Relaxed structures: P63/mmc NiSb(10-11) on R3m RbIO3(11-20)

5 cells of NiSb(10-11) on 4 of RbIO3(11-20), with [2-1-1-3] along [1-102]; the film is strained by −1.2% and −4.6% in the plane and +2.9% along its normal. The learned potential PET-MAD placed the film on the substrate, for up to three pairs of terminations. DFT then relaxed up to 6 Å on each side of the interface, with the rest of the substrate held and the rest of the film rigid, and the same atoms of each slab alone.

The interface (24 I, 50 Ni, 72 O, 24 Rb and 50 Sb atoms), relaxed in r2SCAN+rVV10:
220
Lattice="0.0132 6.3239 0 -17.8734 0 0 0 0 46.08" pbc="T T F"
O -15.598 1.741 6.673
O -11.13 1.741 6.673
O -6.661 1.741 6.673
O -2.193 1.741 6.673
I -15.546 0.272 7.733
I -11.078 0.272 7.733
I -6.609 0.272 7.733
I -2.141 0.272 7.733
O -13.735 6.238 7.798
O -9.267 6.238 7.798
O -4.798 6.238 7.798
O -0.33 6.238 7.798
Rb -17.838 3.224 7.882
Rb -13.37 3.224 7.882
Rb -8.902 3.224 7.882
Rb -4.433 3.224 7.882
O -15.778 1.084 9.353
O -11.31 1.084 9.353
O -6.842 1.084 9.353
O -2.373 1.084 9.353
O -15.71 4.351 9.523
O -11.241 4.351 9.523
O -6.773 4.351 9.523
O -2.305 4.351 9.523
O -13.754 2.99 10.955
O -9.286 2.99 10.955
O -4.817 2.99 10.955
O -0.349 2.99 10.955
I -15.577 3.216 10.956
I -11.108 3.216 10.956
I -6.64 3.216 10.956
I -2.171 3.216 10.956
Rb -13.422 6.262 10.967
Rb -8.954 6.262 10.967
Rb -4.486 6.262 10.967
Rb -0.017 6.262 10.967
O -15.724 4.411 12.34
O -11.255 4.411 12.34
O -6.787 4.411 12.34
O -2.319 4.411 12.34
O -15.73 1.249 12.739
O -11.262 1.249 12.739
O -6.794 1.249 12.739
O -2.325 1.249 12.739
I -15.583 0.079 14.118
I -11.115 0.079 14.118
I -6.647 0.079 14.118
I -2.178 0.079 14.118
Rb -13.398 3.163 14.118
Rb -8.929 3.163 14.118
Rb -4.461 3.163 14.118
Rb 0.007 3.163 14.118
O -13.768 6.191 14.118
O -9.3 6.191 14.118
O -4.831 6.191 14.118
O -0.363 6.191 14.118
O -15.73 1.249 15.497
O -11.262 1.249 15.497
O -6.794 1.249 15.497
O -2.325 1.249 15.497
O -15.724 4.411 15.896
O -11.255 4.411 15.896
O -6.787 4.411 15.896
O -2.319 4.411 15.896
Rb -13.404 0.001 17.275
Rb -8.936 0.001 17.275
Rb -4.468 0.001 17.275
Rb 0.001 0.001 17.275
O -13.774 3.029 17.275
O -9.306 3.029 17.275
O -4.838 3.029 17.275
O -0.369 3.029 17.275
I -15.577 3.241 17.275
I -11.108 3.241 17.275
I -6.64 3.241 17.275
I -2.172 3.241 17.275
O -15.724 4.411 18.655
O -11.255 4.411 18.655
O -6.787 4.411 18.655
O -2.319 4.411 18.655
O -15.73 1.249 19.053
O -11.262 1.249 19.053
O -6.794 1.249 19.053
O -2.325 1.249 19.053
Rb -17.84 3.083 20.344
I -15.607 0.016 20.397
I -2.177 0.046 20.422
I -6.625 0.084 20.435
Rb -4.5 3.141 20.395
Rb -9.059 3.185 20.427
O -4.806 6.147 20.398
O -13.79 6.151 20.431
O -0.355 6.157 20.394
I -11.143 0.11 20.48
Rb -13.345 3.118 20.488
O -9.318 6.226 20.515
O -11.332 1.311 21.818
O -6.663 1.275 21.81
O -15.799 1.095 21.858
O -2.291 1.15 21.869
O -6.905 4.26 21.905
O -2.004 4.09 22.054
O -15.548 4.079 22.236
O -11.627 4.404 22.417
Rb -8.864 0.592 23.359
O -4.88 3.353 23.468
O -9.259 3.616 23.501
Rb -13.569 6.218 23.542
Rb -4.516 0.35 23.582
I -6.687 3.595 23.572
Rb -0.111 6.266 23.62
I -15.743 2.993 23.695
I -2.321 3.294 23.659
I -10.981 3.906 24.06
O -13.981 2.682 24.189
O -0.599 2.902 24.193
O -6.748 5.246 24.391
O -2.52 4.9 24.534
O -10.896 5.691 24.645
O -16.209 4.339 24.845
Ni -10.563 0.557 26.127
Ni -14.07 2.075 26.093
Ni -17.591 3.397 26.087
Ni -6.922 5.81 26.196
Ni -3.326 4.606 26.25
Sb -6.298 1.725 27.038
Sb -9.86 2.825 27.067
Sb -2.747 0.55 27.159
Sb -13.421 4.256 27.19
Sb -17.051 5.574 27.286
Ni -14.724 0.115 27.593
Ni -0.425 1.427 27.627
Ni -4.018 2.656 27.604
Ni -7.59 3.831 27.595
Sb -12.417 1.017 27.676
Sb -15.975 2.317 27.687
Sb -1.656 3.591 27.744
Ni -11.111 5.073 27.672
Sb -8.809 6.061 27.73
Sb -5.267 4.849 27.754
Ni -8.194 1.865 28.929
Ni -11.755 3.11 28.929
Ni -15.338 4.436 28.925
Ni -4.65 0.67 28.951
Ni -1.096 5.75 28.969
Sb -14.724 0.258 30.139
Sb -4 2.797 30.146
Sb -7.58 4.024 30.132
Sb -0.424 1.54 30.161
Sb -11.142 5.286 30.157
Ni -12.412 1.186 30.384
Ni -15.984 2.474 30.381
Ni -1.685 3.744 30.391
Ni -5.274 5 30.384
Ni -8.827 6.251 30.401
Sb -6.541 0.894 30.648
Sb -10.1 2.137 30.65
Sb -13.665 3.412 30.629
Sb -17.248 4.694 30.632
Sb -2.972 5.957 30.655
Ni -16.628 0.509 31.845
Ni -2.326 1.774 31.845
Ni -5.898 3.039 31.845
Ni -9.47 4.303 31.845
Ni -13.042 5.568 31.845
Sb -8.823 0.118 33.03
Sb -12.395 1.383 33.03
Sb -15.967 2.648 33.03
Sb -1.666 3.912 33.03
Sb -5.238 5.177 33.03
Ni -6.522 1.064 33.297
Ni -10.094 2.328 33.297
Ni -13.666 3.593 33.297
Ni -17.238 4.858 33.297
Ni -2.937 6.123 33.297
Sb -0.648 0.746 33.565
Sb -4.22 2.01 33.565
Sb -7.792 3.275 33.565
Sb -11.364 4.54 33.565
Sb -14.936 5.805 33.565
Ni -10.719 0.367 34.73
Ni -14.291 1.632 34.73
Ni -17.863 2.897 34.73
Ni -3.562 4.162 34.73
Ni -7.134 5.426 34.73
Sb -6.493 1.244 35.947
Sb -10.065 2.509 35.947
Sb -13.637 3.773 35.947
Sb -17.209 5.038 35.947
Sb -2.908 6.303 35.947
Ni -0.617 0.94 36.196
Ni -4.189 2.205 36.196
Ni -7.761 3.47 36.196
Ni -11.334 4.734 36.196
Ni -14.906 5.999 36.196
Sb -12.617 0.61 36.417
Sb -16.189 1.875 36.417
Sb -1.888 3.14 36.417
Sb -5.46 4.405 36.417
Sb -9.032 5.669 36.417
Ni -4.81 0.24 37.63
Ni -8.382 1.505 37.63
Ni -11.954 2.77 37.63
Ni -15.527 4.035 37.63
Ni -1.225 5.299 37.63
Ni -12.631 0.75 38.883
Sb -0.643 1.128 38.872
Ni -16.203 2.015 38.883
Sb -4.215 2.393 38.872
Ni -1.902 3.28 38.883
Sb -7.787 3.658 38.872
Ni -5.474 4.544 38.883
Sb -11.359 4.922 38.872
Ni -9.046 5.809 38.883
Sb -14.931 6.187 38.872
Sb -6.73 0.409 39.425
Sb -10.302 1.673 39.425
Sb -13.874 2.938 39.425
Sb -17.446 4.203 39.425
Sb -3.145 5.468 39.425

The strained slab of P63/mmc NiSb(10-11) alone (50 Ni and 50 Sb atoms), relaxed in r2SCAN+rVV10:
100
Lattice="0.0132 6.3239 0 -17.8734 0 0 0 0 26.88" pbc="T T F"
Ni -10.505 0.766 6.869
Ni -14.077 2.03 6.869
Ni -17.649 3.295 6.869
Ni -3.347 4.56 6.869
Ni -6.919 5.825 6.869
Sb -2.734 0.467 7.598
Sb -6.306 1.731 7.598
Sb -9.878 2.996 7.598
Sb -13.45 4.261 7.598
Sb -17.022 5.526 7.598
Ni -14.75 0.046 8.201
Ni -0.449 1.311 8.201
Ni -4.021 2.576 8.201
Ni -7.593 3.841 8.201
Ni -11.165 5.106 8.201
Sb -12.428 0.991 8.31
Sb -16 2.255 8.31
Sb -1.699 3.52 8.31
Sb -5.271 4.785 8.31
Sb -8.843 6.05 8.31
Ni -4.635 0.596 9.488
Ni -8.207 1.861 9.488
Ni -11.779 3.126 9.488
Ni -15.351 4.391 9.488
Ni -1.049 5.655 9.488
Sb -14.731 0.206 10.716
Sb -0.429 1.471 10.716
Sb -4.001 2.735 10.716
Sb -7.574 4 10.716
Sb -11.146 5.265 10.716
Ni -12.419 1.168 10.96
Ni -15.991 2.433 10.96
Ni -1.69 3.698 10.96
Ni -5.262 4.963 10.96
Ni -8.834 6.227 10.96
Sb -6.535 0.855 11.183
Sb -10.107 2.12 11.183
Sb -13.679 3.385 11.183
Sb -17.251 4.649 11.183
Sb -2.949 5.914 11.183
Ni -16.626 0.466 12.401
Ni -2.324 1.731 12.401
Ni -5.896 2.996 12.401
Ni -9.469 4.26 12.401
Ni -13.04 5.525 12.401
Sb -8.821 0.075 13.587
Sb -12.393 1.34 13.587
Sb -15.965 2.605 13.587
Sb -1.664 3.87 13.587
Sb -5.236 5.134 13.587
Ni -6.52 1.021 13.854
Ni -10.092 2.286 13.854
Ni -13.664 3.55 13.854
Ni -17.236 4.815 13.854
Ni -2.935 6.08 13.854
Sb -0.646 0.703 14.122
Sb -4.218 1.968 14.122
Sb -7.79 3.232 14.122
Sb -11.363 4.497 14.122
Sb -14.934 5.762 14.122
Ni -10.717 0.325 15.287
Ni -14.289 1.589 15.287
Ni -17.861 2.854 15.287
Ni -3.56 4.119 15.287
Ni -7.132 5.384 15.287
Sb -6.491 1.201 16.505
Sb -10.063 2.466 16.505
Sb -13.635 3.731 16.505
Sb -17.207 4.995 16.505
Sb -2.906 6.26 16.505
Ni -0.616 0.897 16.753
Ni -4.188 2.162 16.753
Ni -7.76 3.427 16.753
Ni -11.332 4.692 16.753
Ni -14.904 5.956 16.753
Sb -12.616 0.568 16.974
Sb -16.188 1.832 16.974
Sb -1.886 3.097 16.974
Sb -5.458 4.362 16.974
Sb -9.03 5.627 16.974
Ni -4.809 0.197 18.188
Ni -8.381 1.462 18.188
Ni -11.953 2.727 18.188
Ni -15.525 3.992 18.188
Ni -1.223 5.257 18.188
Ni -12.63 0.707 19.44
Sb -0.641 1.085 19.429
Ni -16.202 1.972 19.44
Sb -4.213 2.35 19.429
Ni -1.9 3.237 19.44
Sb -7.785 3.615 19.429
Ni -5.472 4.502 19.44
Sb -11.358 4.88 19.429
Ni -9.044 5.766 19.44
Sb -14.93 6.144 19.429
Sb -6.728 0.366 19.982
Sb -10.3 1.631 19.982
Sb -13.872 2.895 19.982
Sb -17.444 4.16 19.982
Sb -3.143 5.425 19.982

The interface (24 I, 50 Ni, 72 O, 24 Rb and 50 Sb atoms), relaxed in r2SCAN+rVV10:
220
Lattice="0.0132 6.3239 0 -17.8734 0 0 0 0 46.08" pbc="T T F"
O -15.598 1.741 6.509
O -11.13 1.741 6.509
O -6.661 1.741 6.509
O -2.193 1.741 6.509
I -15.546 0.272 7.568
I -11.078 0.272 7.568
I -6.609 0.272 7.568
I -2.141 0.272 7.568
O -13.735 6.238 7.633
O -9.267 6.238 7.633
O -4.798 6.238 7.633
O -0.33 6.238 7.633
Rb -17.838 3.224 7.717
Rb -13.37 3.224 7.717
Rb -8.902 3.224 7.717
Rb -4.433 3.224 7.717
O -15.778 1.084 9.189
O -11.31 1.084 9.189
O -6.842 1.084 9.189
O -2.373 1.084 9.189
O -15.71 4.351 9.359
O -11.241 4.351 9.359
O -6.773 4.351 9.359
O -2.305 4.351 9.359
O -13.754 2.99 10.79
O -9.286 2.99 10.79
O -4.817 2.99 10.79
O -0.349 2.99 10.79
I -15.577 3.216 10.791
I -11.108 3.216 10.791
I -6.64 3.216 10.791
I -2.171 3.216 10.791
Rb -13.422 6.262 10.802
Rb -8.954 6.262 10.802
Rb -4.486 6.262 10.802
Rb -0.017 6.262 10.802
O -15.724 4.411 12.176
O -11.255 4.411 12.176
O -6.787 4.411 12.176
O -2.319 4.411 12.176
O -15.73 1.249 12.574
O -11.262 1.249 12.574
O -6.794 1.249 12.574
O -2.325 1.249 12.574
I -15.583 0.079 13.954
I -11.115 0.079 13.954
I -6.647 0.079 13.954
I -2.178 0.079 13.954
Rb -13.398 3.163 13.954
Rb -8.929 3.163 13.954
Rb -4.461 3.163 13.954
Rb 0.007 3.163 13.954
O -13.768 6.191 13.954
O -9.3 6.191 13.954
O -4.831 6.191 13.954
O -0.363 6.191 13.954
O -15.73 1.249 15.333
O -11.262 1.249 15.333
O -6.794 1.249 15.333
O -2.325 1.249 15.333
O -15.724 4.411 15.732
O -11.255 4.411 15.732
O -6.787 4.411 15.732
O -2.319 4.411 15.732
Rb -13.404 0.001 17.111
Rb -8.936 0.001 17.111
Rb -4.468 0.001 17.111
Rb 0.001 0.001 17.111
O -13.774 3.029 17.111
O -9.306 3.029 17.111
O -4.838 3.029 17.111
O -0.369 3.029 17.111
I -15.577 3.241 17.111
I -11.108 3.241 17.111
I -6.64 3.241 17.111
I -2.172 3.241 17.111
O -15.724 4.411 18.49
O -11.255 4.411 18.49
O -6.787 4.411 18.49
O -2.319 4.411 18.49
O -15.73 1.249 18.889
O -11.262 1.249 18.889
O -6.794 1.249 18.889
O -2.325 1.249 18.889
I -6.652 0.037 20.239
Rb -17.848 3.131 20.2
Rb -4.49 3.069 20.222
O -4.841 6.124 20.241
O -13.723 6.172 20.207
O -9.295 6.179 20.244
I -15.548 0.064 20.262
I -11.119 0.073 20.269
I -2.16 0.062 20.27
Rb -13.363 3.135 20.278
Rb -8.959 3.116 20.285
O -0.336 6.202 20.278
O -15.625 1.199 21.682
O -11.248 1.229 21.667
O -6.783 1.176 21.657
O -2.336 1.169 21.7
O -2.427 4.169 21.723
O -15.631 4.261 21.794
O -11.137 4.334 22.126
O -6.873 4.258 22.123
O -0.261 3.197 23.127
Rb -8.887 6.247 23.204
Rb -13.355 0.035 23.338
O -4.79 2.924 23.331
I -2.049 3.454 23.347
Rb -4.456 6.273 23.318
Rb -17.764 0.197 23.406
O -9.23 2.809 23.436
O -13.659 3.171 23.362
I -15.467 3.409 23.396
I -6.587 3.094 23.486
I -10.961 3.325 23.626
O -2.105 5.015 24.25
O -15.623 4.878 24.444
O -10.746 4.748 24.771
O -6.712 4.302 24.859
Sb -11.634 0.846 26.629
Sb -15.169 1.882 26.612
Sb -0.865 3.159 26.698
Sb -4.351 4.564 26.711
Sb -8.058 5.981 26.692
Ni -6.795 3.684 26.9
Ni -10.378 4.849 26.859
Sb -5.523 1.475 27.1
Sb -1.932 0.168 27.175
Ni -17.477 0.978 27.15
Ni -3.211 2.318 27.156
Sb -9.068 2.699 27.203
Sb -12.687 3.903 27.216
Sb -16.153 5.197 27.19
Ni -13.843 6.071 27.15
Ni -6.107 5.648 28.337
Ni -9.748 0.567 28.386
Ni -13.288 1.804 28.427
Ni -16.774 3.05 28.355
Ni -2.467 4.338 28.416
Sb -6.756 3.453 29.432
Sb -10.333 4.692 29.435
Sb -17.467 0.907 29.609
Sb -3.171 2.192 29.61
Sb -13.881 5.967 29.619
Ni -1.906 0.001 29.849
Ni -5.486 1.289 29.788
Ni -9.046 2.545 29.831
Ni -12.615 3.782 29.85
Ni -16.179 5.039 29.861
Sb -4.213 5.365 30.03
Sb -7.801 0.303 30.051
Sb -11.36 1.559 30.098
Sb -14.925 2.82 30.089
Sb -0.597 4.08 30.063
Ni -15.573 0.686 31.309
Ni -1.265 1.954 31.299
Ni -4.875 3.237 31.267
Ni -8.425 4.495 31.251
Ni -11.967 5.73 31.29
Sb -5.502 1.059 32.453
Sb -9.074 2.324 32.453
Sb -12.646 3.589 32.453
Sb -16.218 4.854 32.453
Sb -1.917 6.118 32.453
Ni -7.803 0.114 32.721
Ni -11.375 1.379 32.721
Ni -14.947 2.643 32.721
Ni -0.646 3.908 32.721
Ni -4.218 5.173 32.721
Sb -13.677 0.432 32.988
Sb -17.249 1.697 32.988
Sb -2.948 2.961 32.988
Sb -6.52 4.226 32.988
Sb -10.092 5.491 32.988
Ni -3.607 0.822 34.175
Ni -7.179 2.087 34.175
Ni -10.751 3.352 34.175
Ni -14.323 4.616 34.175
Ni -0.021 5.881 34.175
Sb -11.4 1.204 35.365
Sb -14.973 2.469 35.365
Sb -0.671 3.734 35.365
Sb -4.243 4.999 35.365
Sb -7.815 6.264 35.365
Ni -13.705 0.261 35.613
Ni -17.277 1.526 35.613
Ni -2.976 2.791 35.613
Ni -6.548 4.055 35.613
Ni -10.12 5.32 35.613
Sb -1.712 0.561 35.846
Sb -5.284 1.825 35.846
Sb -8.856 3.09 35.846
Sb -12.428 4.355 35.846
Sb -16 5.62 35.846
Ni -9.502 0.949 37.066
Ni -13.074 2.213 37.066
Ni -16.646 3.478 37.066
Ni -2.345 4.743 37.066
Ni -5.917 6.008 37.066
Sb -13.722 0.064 38.241
Sb -17.294 1.329 38.241
Sb -2.993 2.593 38.241
Sb -6.564 3.858 38.241
Sb -10.137 5.123 38.241
Ni -1.738 0.39 38.382
Ni -5.31 1.655 38.382
Ni -8.882 2.92 38.382
Ni -12.454 4.184 38.382
Ni -16.026 5.449 38.382
Sb -7.591 0.82 38.932
Sb -11.163 2.085 38.932
Sb -14.735 3.349 38.932
Sb -0.434 4.614 38.932
Sb -4.006 5.879 38.932
Ni -15.357 1.141 39.68
Ni -1.055 2.405 39.68
Ni -4.627 3.67 39.68
Ni -8.199 4.935 39.68
Ni -11.771 6.2 39.68

The strained slab of P63/mmc NiSb(10-11) alone (50 Ni and 50 Sb atoms), relaxed in r2SCAN+rVV10:
100
Lattice="0.0132 6.3239 0 -17.8734 0 0 0 0 26.88" pbc="T T F"
Sb -11.587 0.626 6.919
Sb -15.159 1.891 6.919
Sb -0.858 3.156 6.919
Sb -4.43 4.421 6.919
Sb -8.002 5.686 6.919
Sb -1.913 0.087 7.443
Sb -5.486 1.351 7.442
Sb -9.057 2.616 7.443
Sb -12.629 3.881 7.442
Sb -16.201 5.146 7.442
Ni -17.479 0.967 7.451
Ni -3.178 2.232 7.451
Ni -6.75 3.497 7.451
Ni -10.321 4.762 7.451
Ni -13.893 6.026 7.451
Ni -9.655 0.486 8.666
Ni -13.228 1.751 8.666
Ni -16.799 3.015 8.666
Ni -2.498 4.28 8.666
Ni -6.07 5.545 8.667
Sb -17.443 0.861 9.899
Sb -3.141 2.126 9.899
Sb -6.713 3.391 9.899
Sb -10.286 4.656 9.899
Sb -13.857 5.92 9.899
Ni -5.445 1.2 10.126
Ni -9.017 2.464 10.127
Ni -12.588 3.729 10.127
Ni -16.16 4.994 10.127
Ni -1.859 6.259 10.127
Sb -7.755 0.231 10.349
Sb -11.327 1.495 10.348
Sb -14.899 2.76 10.348
Sb -0.598 4.025 10.349
Sb -4.17 5.29 10.349
Ni -15.544 0.628 11.598
Ni -1.242 1.893 11.598
Ni -4.815 3.158 11.599
Ni -8.387 4.423 11.598
Ni -11.959 5.687 11.598
Sb -5.474 0.997 12.757
Sb -9.046 2.261 12.757
Sb -12.618 3.526 12.757
Sb -16.19 4.791 12.757
Sb -1.889 6.056 12.757
Ni -7.775 0.051 13.024
Ni -11.347 1.316 13.024
Ni -14.919 2.581 13.024
Ni -0.618 3.845 13.024
Ni -4.19 5.11 13.024
Sb -13.649 0.369 13.291
Sb -17.221 1.634 13.291
Sb -2.919 2.899 13.291
Sb -6.492 4.163 13.291
Sb -10.063 5.428 13.291
Ni -3.579 0.759 14.478
Ni -7.151 2.024 14.478
Ni -10.723 3.289 14.478
Ni -14.295 4.554 14.478
Ni 0.007 5.818 14.478
Sb -11.372 1.142 15.668
Sb -14.944 2.406 15.668
Sb -0.643 3.671 15.668
Sb -4.215 4.936 15.668
Sb -7.787 6.201 15.668
Ni -13.677 0.198 15.916
Ni -17.249 1.463 15.916
Ni -2.948 2.728 15.916
Ni -6.52 3.993 15.916
Ni -10.092 5.258 15.916
Sb -1.683 0.498 16.149
Sb -5.255 1.763 16.149
Sb -8.828 3.028 16.149
Sb -12.4 4.292 16.149
Sb -15.972 5.557 16.149
Ni -9.474 0.886 17.37
Ni -13.046 2.151 17.37
Ni -16.618 3.416 17.37
Ni -2.317 4.68 17.37
Ni -5.889 5.945 17.37
Sb -13.694 0.001 18.544
Sb -17.266 1.266 18.544
Sb -2.964 2.531 18.544
Sb -6.536 3.795 18.544
Sb -10.108 5.06 18.544
Ni -1.709 0.327 18.685
Ni -5.282 1.592 18.685
Ni -8.854 2.857 18.685
Ni -12.426 4.122 18.685
Ni -15.998 5.386 18.685
Sb -7.563 0.757 19.235
Sb -11.135 2.022 19.235
Sb -14.707 3.287 19.235
Sb -0.406 4.552 19.235
Sb -3.978 5.816 19.235
Ni -15.328 1.078 19.983
Ni -1.027 2.343 19.983
Ni -4.599 3.607 19.983
Ni -8.171 4.872 19.983
Ni -11.743 6.137 19.983
